Relaxed structures: Fm-3m Pt(111) on Pm-3n Nb3Ge(111)

7 cells of Pt(111) on 1 of Nb3Ge(111), with [12-3] along [10-1]; the film is strained by −1.4% and −1.4% in the plane and +2.1% along its normal. The learned potential PET-MAD placed the film on the substrate, for up to three pairs of terminations. DFT then relaxed up to 6 Å on each side of the interface, with the rest of the substrate held and the rest of the film rigid, and the same atoms of each slab alone.

The interface (Ge8Nb24Pt42), relaxed in r2SCAN+rVV10:
74
Lattice="7.26 0 0 -3.63 6.2873 0 0 0 38.4" pbc="T T F"
Ge 0.006 4.201 6.976
Nb 1.809 0.163 7.578
Nb 6.227 1.488 7.58
Nb 2.86 4.653 7.575
Ge 3.632 2.101 8.42
Nb 0.869 2.566 8.938
Nb -1.846 4.258 8.938
Nb 0.982 5.764 8.938
Ge 0.001 0.001 9.765
Nb 2.712 0.489 10.44
Nb 5.485 2.107 10.439
Nb 2.697 3.7 10.441
Ge 0 4.192 11.184
Nb 0.898 1.593 11.931
Nb -2.702 4.715 11.928
Nb 1.804 6.271 11.929
Ge 3.63 2.096 12.658
Nb -0.917 2.591 13.415
Nb 1.846 4.194 13.409
Nb -0.921 5.786 13.412
Ge -3.628 6.285 14.116
Nb 4.597 0.483 14.895
Nb 1.757 2.063 14.893
Nb 4.544 3.738 14.893
Ge 0.008 4.19 15.607
Nb -0.863 1.602 16.388
Nb 2.68 4.736 16.401
Nb -1.804 6.232 16.381
Ge 3.637 2.094 16.84
Nb 1.097 2.757 17.809
Nb -1.769 3.962 17.81
Nb 0.694 5.846 17.814
Pt 0.015 0.007 18.444
Pt -0.529 2.602 19.868
Pt 1.649 4.493 19.864
Pt -1.072 5.422 19.881
Pt 4.719 0.894 19.976
Pt 2.088 1.736 19.958
Pt 4.13 3.597 19.963
Pt 1.549 0.262 22.216
Pt 6.271 1.163 22.219
Pt 1.058 2.971 22.226
Pt -1.541 3.868 22.233
Pt 3.126 4.801 22.216
Pt 0.539 5.669 22.235
Pt 3.647 2.075 22.298
Pt 0.536 1.481 24.542
Pt 0.017 4.176 24.525
Pt -2.577 5.078 24.542
Pt 2.094 5.974 24.544
Pt 3.127 0.578 24.565
Pt 5.207 2.384 24.566
Pt 2.606 3.282 24.565
Pt 4.684 0.888 26.846
Pt 2.091 1.786 26.846
Pt -0.502 2.684 26.846
Pt 4.165 3.583 26.846
Pt 1.572 4.481 26.846
Pt -1.021 5.379 26.846
Pt -3.614 6.277 26.846
Pt 1.572 0.292 29.144
Pt 6.239 1.19 29.144
Pt 3.646 2.088 29.144
Pt 1.053 2.986 29.144
Pt -1.54 3.884 29.144
Pt 3.127 4.783 29.144
Pt 0.534 5.681 29.144
Pt 3.125 0.589 31.482
Pt 0.532 1.487 31.482
Pt 5.199 2.385 31.482
Pt 2.606 3.283 31.482
Pt 0.013 4.182 31.482
Pt -2.579 5.08 31.482
Pt 2.088 5.978 31.482

The strained slab of Fm-3m Pt(111) alone (Pt42), relaxed in r2SCAN+rVV10:
42
Lattice="7.26 0 0 -3.63 6.2873 0 0 0 25.6" pbc="T T F"
Pt 4.725 0.896 7.042
Pt 2.132 1.794 7.041
Pt -0.461 2.692 7.042
Pt 4.206 3.591 7.042
Pt 1.613 4.489 7.041
Pt -0.979 5.387 7.042
Pt -3.572 6.285 7.041
Pt 1.607 0.283 9.364
Pt 6.274 1.181 9.364
Pt 3.681 2.079 9.364
Pt 1.088 2.978 9.364
Pt -1.505 3.876 9.365
Pt 3.163 4.774 9.364
Pt 0.57 5.672 9.364
Pt 3.157 0.582 11.659
Pt 0.564 1.48 11.659
Pt 5.231 2.378 11.66
Pt 2.638 3.277 11.659
Pt 0.045 4.175 11.66
Pt -2.548 5.073 11.66
Pt 2.12 5.971 11.659
Pt 4.712 0.88 13.947
Pt 2.119 1.778 13.947
Pt -0.474 2.676 13.947
Pt 4.194 3.574 13.947
Pt 1.601 4.472 13.947
Pt -0.992 5.371 13.947
Pt -3.585 6.269 13.947
Pt 1.6 0.283 16.245
Pt 6.267 1.182 16.245
Pt 3.674 2.08 16.245
Pt 1.081 2.978 16.245
Pt -1.511 3.876 16.245
Pt 3.156 4.774 16.245
Pt 0.563 5.672 16.245
Pt 3.153 0.581 18.583
Pt 0.56 1.479 18.583
Pt 5.228 2.377 18.583
Pt 2.635 3.275 18.583
Pt 0.042 4.173 18.583
Pt -2.551 5.071 18.583
Pt 2.116 5.97 18.583

The interface (Ge8Nb24Pt42), relaxed in r2SCAN+rVV10:
74
Lattice="7.26 0 0 -3.63 6.2873 0 0 0 38.4" pbc="T T F"
Nb 1.678 0.215 7.17
Nb 6.245 1.351 7.172
Nb 2.976 4.738 7.168
Ge 3.633 2.1 7.893
Nb 0.999 5.732 8.447
Nb 0.832 2.572 8.451
Nb -1.826 4.286 8.454
Ge 0.003 0.002 9.392
Nb 2.741 0.491 9.96
Nb 5.47 2.128 9.958
Nb 2.684 3.675 9.961
Ge 0 4.192 10.755
Nb 0.913 1.599 11.468
Nb -2.704 4.7 11.465
Nb 1.793 6.281 11.466
Ge 3.63 2.096 12.195
Nb -0.93 2.593 12.957
Nb 1.835 4.191 12.96
Nb -0.915 5.784 12.955
Ge 3.623 6.275 13.656
Nb 4.583 0.491 14.428
Nb 1.748 2.095 14.428
Nb 4.546 3.72 14.449
Ge 0.016 4.199 15.14
Nb -1.783 6.221 15.83
Nb -0.867 1.597 15.882
Nb 2.674 4.718 15.996
Ge 3.61 2.081 16.416
Nb 1.016 2.723 17.367
Nb -1.774 4.052 17.377
Nb 0.708 5.869 17.458
Ge 0.162 0.019 17.886
Pt 5.713 1.813 18.692
Pt 3.259 3.116 18.721
Pt 0.107 4.041 19.497
Pt 1.043 1.519 19.728
Pt 2.321 5.509 19.72
Pt 3.507 0.52 19.784
Pt -2.311 5.027 19.8
Pt 6.53 1.104 21.842
Pt 3.981 2.047 21.919
Pt 1.382 2.924 21.942
Pt -1.228 3.765 21.932
Pt 3.438 4.678 22.035
Pt 0.836 5.577 22.023
Pt 1.895 0.229 22.064
Pt -0.195 2.592 24.246
Pt 5.006 0.807 24.275
Pt 2.413 1.715 24.306
Pt 4.486 3.493 24.291
Pt 1.879 4.388 24.293
Pt -0.711 5.288 24.322
Pt -3.308 6.205 24.307
Pt 3.439 0.501 26.59
Pt 0.846 1.399 26.59
Pt 5.513 2.297 26.59
Pt 2.921 3.195 26.59
Pt 0.328 4.094 26.59
Pt -2.265 4.992 26.59
Pt 2.402 5.89 26.59
Pt 1.881 0.202 28.888
Pt 6.548 1.1 28.888
Pt 3.955 1.998 28.888
Pt 1.362 2.897 28.888
Pt -1.23 3.795 28.888
Pt 3.437 4.693 28.888
Pt 0.844 5.591 28.888
Pt 4.993 0.797 31.226
Pt 2.4 1.696 31.226
Pt -0.193 2.594 31.226
Pt 4.475 3.492 31.226
Pt 1.882 4.39 31.226
Pt -0.711 5.288 31.226
Pt -3.304 6.187 31.226
